Relaxed surfaces of V2O5 (P4/n)

Miller indices refer to the conventional cell with roughly a = 6.3 Å, c = 4.4 Å. A slab's termination, or an adsorbate's site, needn't be the most stable one. Unless it was free, the lattice is the bulk crystal's, which may come from another functional.

A (001) slab with H added as an adsorbate (1 H, 20 O and 8 V atoms, net moment 1 μB), relaxed in r2SCAN+U with the first 8 atoms held:
29
Lattice="6.3254 0 0 0 6.3254 0 0 0 24.9536" pbc="T T F"
O 4.737 4.739 6.043
V 4.742 4.74 7.598
O 5.034 0.228 8.019
O 4.446 2.929 8.022
O 0.228 4.447 8.018
O 2.93 5.035 8.027
V 4.739 1.577 9.006
V 1.577 4.744 9.008
O 3.354 1.277 9.971
O 6.123 1.861 9.98
O 1.86 3.351 9.963
O 1.292 6.114 9.998
O 4.722 4.699 10.363
V 1.579 1.579 10.456
V 4.715 4.671 11.946
O 1.591 1.609 12.041
O 4.422 2.917 12.437
O 0.199 4.313 12.418
O 2.9 4.959 12.425
O 5.024 0.079 12.476
V 4.725 1.514 13.418
V 1.533 4.696 13.37
O 1.2 5.999 14.322
O 3.387 1.247 14.404
O 6.072 1.833 14.376
O 1.901 3.443 14.684
V 1.549 1.463 14.912
H 2.188 3.828 15.521
O 1.54 1.377 16.477

A (001) slab with H added as an adsorbate (1 H, 20 O and 8 V atoms, net moment 1 μB), relaxed in r2SCAN+U with the first 8 atoms held:
29
Lattice="6.3254 0 0 0 6.3254 0 0 0 24.9536" pbc="T T F"
O 4.737 4.739 6.043
V 4.742 4.74 7.598
O 5.034 0.228 8.019
O 4.446 2.929 8.022
O 0.228 4.447 8.018
O 2.93 5.035 8.027
V 4.739 1.577 9.006
V 1.577 4.744 9.008
O 3.353 1.287 9.975
O 6.126 1.87 9.973
O 1.858 3.359 9.979
O 1.294 6.127 9.978
O 4.746 4.75 10.339
V 1.577 1.581 10.46
V 4.748 4.745 11.923
O 1.575 1.581 12.049
O 5.027 0.195 12.4
O 4.459 2.972 12.392
O 0.206 4.467 12.402
O 2.955 5.025 12.409
V 4.736 1.584 13.367
V 1.582 4.748 13.384
O 3.389 1.301 14.353
O 6.072 1.871 14.369
O 1.862 3.4 14.394
O 1.298 6.097 14.381
V 1.571 1.589 14.76
O 1.567 1.622 16.506
H 1.587 2.499 16.911

A (001) slab with H added as an adsorbate (1 H, 20 O and 8 V atoms, net moment 1 μB), relaxed in r2SCAN+U with the first 8 atoms held:
29
Lattice="6.3254 0 0 0 6.3254 0 0 0 24.9536" pbc="T T F"
O 4.737 4.739 6.043
V 4.742 4.74 7.598
O 5.034 0.228 8.019
O 4.446 2.929 8.022
O 0.228 4.447 8.018
O 2.93 5.035 8.027
V 4.739 1.577 9.006
V 1.577 4.744 9.008
O 3.353 1.292 9.973
O 6.124 1.864 9.975
O 1.861 3.359 9.98
O 1.288 6.127 9.977
O 4.741 4.741 10.349
V 1.577 1.581 10.459
V 4.738 4.742 11.932
O 1.578 1.579 12.047
O 5.026 0.197 12.391
O 4.455 2.966 12.395
O 0.197 4.459 12.43
O 2.956 5.03 12.426
V 4.744 1.579 13.368
V 1.577 4.747 13.4
O 3.396 1.287 14.354
O 6.092 1.871 14.351
O 1.87 3.398 14.405
O 1.289 6.089 14.407
V 1.583 1.584 14.774
O 1.595 1.614 16.517
H 1.846 2.447 16.936

A (001) slab with H added as an adsorbate (1 H, 20 O and 8 V atoms, net moment 1 μB), relaxed in r2SCAN+U with the first 8 atoms held:
29
Lattice="6.3254 0 0 0 6.3254 0 0 0 24.9536" pbc="T T F"
O 4.737 4.739 6.043
V 4.742 4.74 7.598
O 5.034 0.228 8.019
O 4.446 2.929 8.022
O 0.228 4.447 8.018
O 2.93 5.035 8.027
V 4.739 1.577 9.006
V 1.577 4.744 9.008
O 3.351 1.287 9.97
O 6.12 1.856 9.987
O 1.86 3.353 9.97
O 1.288 6.117 9.998
O 4.718 4.727 10.294
V 1.576 1.577 10.458
V 4.722 4.714 11.881
O 1.59 1.593 12.046
O 0.225 4.338 12.414
O 5.028 0.185 12.517
O 4.418 2.903 12.495
O 2.887 5.017 12.455
V 4.737 1.556 13.441
V 1.533 4.72 13.357
O 6.151 1.92 14.404
O 1.178 6.026 14.385
O 3.348 1.265 14.464
O 1.943 3.408 14.612
V 1.542 1.433 14.86
H 2.705 3.634 15.161
O 1.533 1.394 16.423

A (001) slab (20 O and 8 V atoms), relaxed in r2SCAN+U with the first 8 atoms held:
28
Lattice="6.3254 0 0 0 6.3254 0 0 0 24.9536" pbc="T T F"
O 4.737 4.739 6.043
V 4.742 4.74 7.598
O 5.034 0.228 8.019
O 4.446 2.929 8.022
O 0.228 4.447 8.018
O 2.93 5.035 8.027
V 4.739 1.577 9.006
V 1.577 4.744 9.008
O 3.357 1.288 9.975
O 6.12 1.868 9.977
O 1.865 3.363 9.982
O 1.284 6.124 9.977
O 4.745 4.744 10.414
V 1.577 1.582 10.452
O 1.577 1.578 12.033
V 4.744 4.743 11.995
O 5.034 0.2 12.469
O 4.452 2.961 12.466
O 0.2 4.452 12.472
O 2.963 5.034 12.469
V 4.744 1.581 13.439
V 1.582 4.744 13.44
O 3.394 1.286 14.424
O 6.095 1.878 14.424
O 1.879 3.394 14.427
O 1.287 6.096 14.425
V 1.581 1.583 14.847
O 1.582 1.583 16.402
